Relaxed crystal structures

BaTa4O11 (P6322), relaxed in r2SCANh:
{"group": "P6_322", "cell": {"a": 6.301, "c": 12.434}, "sites": [["Ba", "2c", "1/3", "2/3", 0.25], ["Ta", "2d", "1/3", "2/3", 0.75], ["Ta", "6g", 0.6458, 0, 0], ["O", "4f", "1/3", "2/3", 0.0327], ["O", "6g", 0.2433, 0, 0], ["O", "12i", 0.0712, 0.4351, 0.6523]]}

PbTa4O11 (R32), relaxed in r2SCANh:
{"group": "R32", "cell": {"a": 6.231, "c": 36.853}, "sites": [["Pb", "6c", 0, 0, 0.082], ["Ta", "6c", 0, 0, 0.2506], ["Ta", "9d", 0.6316, 0, 0], ["Ta", "9e", 0.3571, 0, 0.5], ["O", "9d", 0.2492, 0, 0], ["O", "9e", 0.7558, 0, 0.5], ["O", "6c", 0, 0, 0.3434], ["O", "6c", 0, 0, 0.1562], ["O", "18f", 0.9353, 0.5763, 0.0522], ["O", "18f", 0.3866, 0.1053, 0.115]]}

PbTa4O11 (P2/c), relaxed in r2SCANh:
{"group": "P2/c", "cell": {"a": 15.083, "b": 4.861, "c": 5.559, "beta": 94.63}, "sites": [["Pb", "2f", 0.5, 0.2512, 0.25], ["Ta", "4g", 0.1159, 0.246, 0.8349], ["Ta", "4g", 0.2986, 0.2571, 0.5381], ["O", "2e", 0, 0.8973, 0.25], ["O", "4g", 0.0914, 0.4505, 0.098], ["O", "4g", 0.1699, 0.0641, 0.5247], ["O", "4g", 0.2441, 0.433, 0.837], ["O", "4g", 0.3275, 0.0466, 0.271], ["O", "4g", 0.412, 0.4057, 0.5831]]}

PbTa4O11 (P2/c), relaxed in r2SCANh:
{"group": "P2/c", "cell": {"a": 14.924, "b": 4.875, "c": 5.549, "beta": 95.44}, "sites": [["Pb", "2f", 0.5, 0.2476, 0.25], ["Ta", "4g", 0.1171, 0.2467, 0.2181], ["Ta", "4g", 0.3012, 0.2564, 0.6109], ["O", "2e", 0, 0.1032, 0.25], ["O", "4g", 0.092, 0.4499, 0.9427], ["O", "4g", 0.1719, 0.0642, 0.5546], ["O", "4g", 0.2459, 0.4326, 0.2768], ["O", "4g", 0.3323, 0.0462, 0.8887], ["O", "4g", 0.413, 0.41, 0.576]]}

HgTa4O11 (C2/c), relaxed in r2SCANh:
{"group": "C2/c", "cell": {"a": 29.208, "b": 4.835, "c": 5.565, "beta": 87.45}, "sites": [["Hg", "4c", 0.25, 0.25, 0], ["Ta", "8f", 0.0595, 0.2467, 0.1733], ["Ta", "8f", 0.1537, 0.2567, 0.4896], ["O", "4e", 0, 0.0999, 0.25], ["O", "8f", 0.0463, 0.4494, 0.9076], ["O", "8f", 0.088, 0.0642, 0.4884], ["O", "8f", 0.1247, 0.4365, 0.1838], ["O", "8f", 0.1701, 0.0383, 0.7525], ["O", "8f", 0.2096, 0.429, 0.4294]]}

HgTa4O11 (Ima2), relaxed in r2SCANh:
{"group": "Ima2", "cell": {"a": 29.506, "b": 4.838, "c": 5.559}, "sites": [["Hg", "4a", 0, 0, 0.996], ["Ta", "8c", 0.1902, 0.9967, 0.1939], ["Ta", "8c", 0.0969, 0.0067, 0.5259], ["O", "4b", 0.25, 0.8533, 0.2361], ["O", "8c", 0.2028, 0.2032, 0.9252], ["O", "8c", 0.1621, 0.8132, 0.5116], ["O", "8c", 0.1256, 0.187, 0.2165], ["O", "8c", 0.0807, 0.7875, 0.7934], ["O", "8c", 0.0415, 0.1792, 0.4925]]}

HgTa4O11 (Ima2), relaxed in HSEsol:
{"group": "Ima2", "cell": {"a": 29.344, "b": 4.817, "c": 5.535}, "sites": [["Hg", "4a", 0, 0, 0.996], ["Ta", "8c", 0.1901, 0.9967, 0.1968], ["Ta", "8c", 0.0968, 0.0068, 0.5268], ["O", "4b", 0.25, 0.8534, 0.239], ["O", "8c", 0.2028, 0.2037, 0.9277], ["O", "8c", 0.1619, 0.8134, 0.5129], ["O", "8c", 0.1256, 0.187, 0.2186], ["O", "8c", 0.0806, 0.7867, 0.7942], ["O", "8c", 0.0416, 0.1817, 0.4939]]}
